Relaxed structures from a DFT study of BHBr2 adsorbed on Mo(321)

They can include metastable forms and reference structures, such as a clean host or a free molecule. Learned potentials proposed many of the starting structures, and made any amorphous part.

A slab (BBr2HMo66), relaxed in rev-vdW-DF2 with the first 30 atoms held:
70
Lattice="9.9571 0 0 -1.9914 11.1768 0 0 0 25" pbc="T T F"
Mo 0 0 6
Mo 7.966 1.863 6
Mo 5.974 3.726 6
Mo 3.983 5.588 6
Mo 1.991 7.451 6
Mo 0 9.314 6
Mo 2.987 0.532 6.841
Mo 0.996 2.395 6.841
Mo 8.961 4.258 6.841
Mo 6.97 6.121 6.841
Mo 4.978 7.983 6.841
Mo 2.987 9.846 6.841
Mo 5.974 1.065 7.683
Mo 3.983 2.927 7.683
Mo 1.991 4.79 7.683
Mo 0 6.653 7.683
Mo 7.966 8.516 7.683
Mo 5.974 10.379 7.683
Mo 8.961 1.597 8.525
Mo 6.97 3.46 8.525
Mo 4.978 5.322 8.525
Mo 2.987 7.185 8.525
Mo 0.996 9.048 8.525
Mo -0.996 10.911 8.525
Mo 3.983 0.266 9.366
Mo 1.991 2.129 9.366
Mo 0 3.992 9.366
Mo 7.966 5.854 9.366
Mo 5.974 7.717 9.366
Mo 3.983 9.58 9.366
Mo 6.992 0.791 10.212
Mo 4.997 2.653 10.218
Mo 3.006 4.513 10.212
Mo 1.017 6.384 10.223
Mo -0.971 8.249 10.218
Mo 6.996 10.106 10.212
Mo 0.046 1.308 11.069
Mo 8.005 3.171 11.064
Mo 6.007 5.036 11.065
Mo 4.019 6.89 11.079
Mo 2.03 8.758 11.068
Mo 0.048 10.62 11.066
Mo 3.02 1.842 11.921
Mo 1.009 3.711 11.884
Mo -0.991 5.576 11.863
Mo 7.006 7.433 11.909
Mo 5.019 9.287 11.912
Mo 3.028 11.149 11.9
Mo 1.996 6.098 12.732
Mo 7.996 0.525 12.755
Mo 6.002 2.38 12.77
Mo 3.989 4.221 12.768
Mo 0.005 7.96 12.759
Mo 7.998 9.848 12.774
Mo 0.989 1.082 13.486
Mo 8.953 2.958 13.47
Mo 6.933 4.819 13.476
Mo 4.958 6.622 13.514
Mo 2.978 8.566 13.531
Mo 0.982 10.388 13.483
Mo 3.999 1.536 14.247
Mo -0.065 5.315 14.237
Mo 7.946 7.18 14.238
Mo 5.996 9.057 14.213
Mo 3.982 10.91 14.222
Mo 2.036 3.421 14.3
B 1.851 5.458 15.439
Br 3.353 6.989 15.705
H 0.835 6.028 15.923
Br 2.417 3.955 16.846

A slab (BBr2HMo66), relaxed in rev-vdW-DF2 with the first 30 atoms held:
70
Lattice="9.9571 0 0 -1.9914 11.1768 0 0 0 25" pbc="T T F"
Mo 0 0 6
Mo 7.966 1.863 6
Mo 5.974 3.726 6
Mo 3.983 5.588 6
Mo 1.991 7.451 6
Mo 0 9.314 6
Mo 2.987 0.532 6.841
Mo 0.996 2.395 6.841
Mo 8.961 4.258 6.841
Mo 6.97 6.121 6.841
Mo 4.978 7.983 6.841
Mo 2.987 9.846 6.841
Mo 5.974 1.065 7.683
Mo 3.983 2.927 7.683
Mo 1.991 4.79 7.683
Mo 0 6.653 7.683
Mo 7.966 8.516 7.683
Mo 5.974 10.379 7.683
Mo 8.961 1.597 8.525
Mo 6.97 3.46 8.525
Mo 4.978 5.322 8.525
Mo 2.987 7.185 8.525
Mo 0.996 9.048 8.525
Mo -0.996 10.911 8.525
Mo 3.983 0.266 9.366
Mo 1.991 2.129 9.366
Mo 0 3.992 9.366
Mo 7.966 5.854 9.366
Mo 5.974 7.717 9.366
Mo 3.983 9.58 9.366
Mo 6.994 0.794 10.216
Mo 5.005 2.657 10.221
Mo 3.013 4.516 10.22
Mo 1.017 6.375 10.214
Mo -0.974 8.239 10.214
Mo 6.993 10.105 10.212
Mo 0.041 1.311 11.063
Mo 8.008 3.181 11.084
Mo 6.016 5.031 11.067
Mo 4.027 6.891 11.072
Mo 2.032 8.751 11.073
Mo 0.038 10.615 11.068
Mo 3.022 1.836 11.898
Mo 1.039 3.71 11.916
Mo -0.964 5.58 11.915
Mo 6.995 7.426 11.883
Mo 5.016 9.303 11.9
Mo 3.024 11.146 11.899
Mo 5.999 2.378 12.741
Mo 7.991 0.52 12.772
Mo 4.015 4.238 12.762
Mo 2.038 6.099 12.779
Mo 0.021 7.948 12.767
Mo 7.984 9.831 12.761
Mo 0.97 1.073 13.481
Mo 8.968 2.919 13.481
Mo 4.975 6.688 13.462
Mo 2.95 8.543 13.482
Mo 0.953 10.389 13.481
Mo 6.956 4.812 13.585
Mo 3.96 1.562 14.208
Mo 2.007 3.423 14.241
Mo 5.947 9.067 14.226
Mo 3.949 10.873 14.218
Mo 0.036 5.249 14.271
Mo 7.956 7.201 14.256
B 8.201 5.435 15.748
Br 6.804 3.96 16.148
H -0.643 5.021 16.172
Br 7.697 7.168 16.883

A slab (BBr2HMo66), relaxed in rev-vdW-DF2 with the first 30 atoms held:
70
Lattice="9.9571 0 0 -1.9914 11.1768 0 0 0 25" pbc="T T F"
Mo 0 0 6
Mo 7.966 1.863 6
Mo 5.974 3.726 6
Mo 3.983 5.588 6
Mo 1.991 7.451 6
Mo 0 9.314 6
Mo 2.987 0.532 6.841
Mo 0.996 2.395 6.841
Mo 8.961 4.258 6.841
Mo 6.97 6.121 6.841
Mo 4.978 7.983 6.841
Mo 2.987 9.846 6.841
Mo 5.974 1.065 7.683
Mo 3.983 2.927 7.683
Mo 1.991 4.79 7.683
Mo 0 6.653 7.683
Mo 7.966 8.516 7.683
Mo 5.974 10.379 7.683
Mo 8.961 1.597 8.525
Mo 6.97 3.46 8.525
Mo 4.978 5.322 8.525
Mo 2.987 7.185 8.525
Mo 0.996 9.048 8.525
Mo -0.996 10.911 8.525
Mo 3.983 0.266 9.366
Mo 1.991 2.129 9.366
Mo 0 3.992 9.366
Mo 7.966 5.854 9.366
Mo 5.974 7.717 9.366
Mo 3.983 9.58 9.366
Mo 6.994 0.79 10.217
Mo 5.001 2.653 10.212
Mo 3.007 4.514 10.216
Mo 1.018 6.382 10.214
Mo -0.971 8.244 10.213
Mo 6.996 10.108 10.223
Mo 0.04 1.309 11.062
Mo 8.014 3.165 11.072
Mo 6.012 5.028 11.07
Mo 4.017 6.889 11.068
Mo 2.026 8.769 11.076
Mo 0.048 10.623 11.087
Mo 3.021 1.848 11.909
Mo 1.024 3.708 11.887
Mo -0.96 5.576 11.899
Mo 7.003 7.419 11.899
Mo 5.009 9.286 11.897
Mo 3.034 11.161 11.917
Mo 7.978 9.825 12.724
Mo 8.001 0.512 12.765
Mo 6.038 2.379 12.77
Mo 3.996 4.22 12.77
Mo 2.01 6.101 12.768
Mo 0.018 7.969 12.778
Mo 0.996 1.108 13.539
Mo 8.965 2.958 13.47
Mo 6.928 4.821 13.482
Mo 4.932 6.66 13.481
Mo 2.955 8.536 13.486
Mo 0.975 10.341 13.539
Mo 4.065 1.549 14.238
Mo -0.034 5.334 14.227
Mo 7.926 7.144 14.22
Mo 5.948 9.011 14.205
Mo 4.009 10.885 14.245
Mo 1.962 3.463 14.28
B 2.333 1.688 15.732
Br -0.69 10.989 15.882
H 3.483 1.366 16.149
Br 1.571 3.158 16.952

A slab (BBr2HMo66), relaxed in rev-vdW-DF2 with the first 30 atoms held:
70
Lattice="9.9571 0 0 -1.9914 11.1768 0 0 0 25" pbc="T T F"
Mo 0 0 6
Mo 7.966 1.863 6
Mo 5.974 3.726 6
Mo 3.983 5.588 6
Mo 1.991 7.451 6
Mo 0 9.314 6
Mo 2.987 0.532 6.841
Mo 0.996 2.395 6.841
Mo 8.961 4.258 6.841
Mo 6.97 6.121 6.841
Mo 4.978 7.983 6.841
Mo 2.987 9.846 6.841
Mo 5.974 1.065 7.683
Mo 3.983 2.927 7.683
Mo 1.991 4.79 7.683
Mo 0 6.653 7.683
Mo 7.966 8.516 7.683
Mo 5.974 10.379 7.683
Mo 8.961 1.597 8.525
Mo 6.97 3.46 8.525
Mo 4.978 5.322 8.525
Mo 2.987 7.185 8.525
Mo 0.996 9.048 8.525
Mo -0.996 10.911 8.525
Mo 3.983 0.266 9.366
Mo 1.991 2.129 9.366
Mo 0 3.992 9.366
Mo 7.966 5.854 9.366
Mo 5.974 7.717 9.366
Mo 3.983 9.58 9.366
Mo 6.993 0.791 10.223
Mo 5 2.65 10.215
Mo 3.009 4.517 10.212
Mo 1.018 6.381 10.205
Mo -0.971 8.248 10.217
Mo 6.998 10.105 10.22
Mo 0.037 1.299 11.062
Mo 8.01 3.162 11.075
Mo 6.016 5.025 11.072
Mo 4.023 6.891 11.065
Mo 2.035 8.763 11.062
Mo 0.042 10.636 11.082
Mo 3.011 1.866 11.899
Mo 1.017 3.705 11.89
Mo -0.954 5.576 11.9
Mo 7.007 7.421 11.894
Mo 5.016 9.286 11.898
Mo 3.025 11.17 11.926
Mo 7.993 0.505 12.759
Mo 6.015 2.371 12.79
Mo 4.016 4.222 12.759
Mo 2.018 6.109 12.758
Mo 0.029 7.974 12.767
Mo 7.994 9.826 12.754
Mo 8.951 2.966 13.464
Mo 6.941 4.819 13.484
Mo 4.939 6.662 13.482
Mo 2.965 8.525 13.481
Mo 1.011 10.392 13.466
Mo 0.988 1.068 13.553
Mo -0.011 5.346 14.243
Mo 7.948 7.141 14.215
Mo 5.959 9.002 14.213
Mo 4.014 10.857 14.236
Mo 4.014 1.548 14.292
Mo 1.943 3.571 14.25
B 2.072 1.822 15.713
H 1.63 2.941 16.114
Br 0.582 0.461 16.155
Br 3.769 1.443 16.91
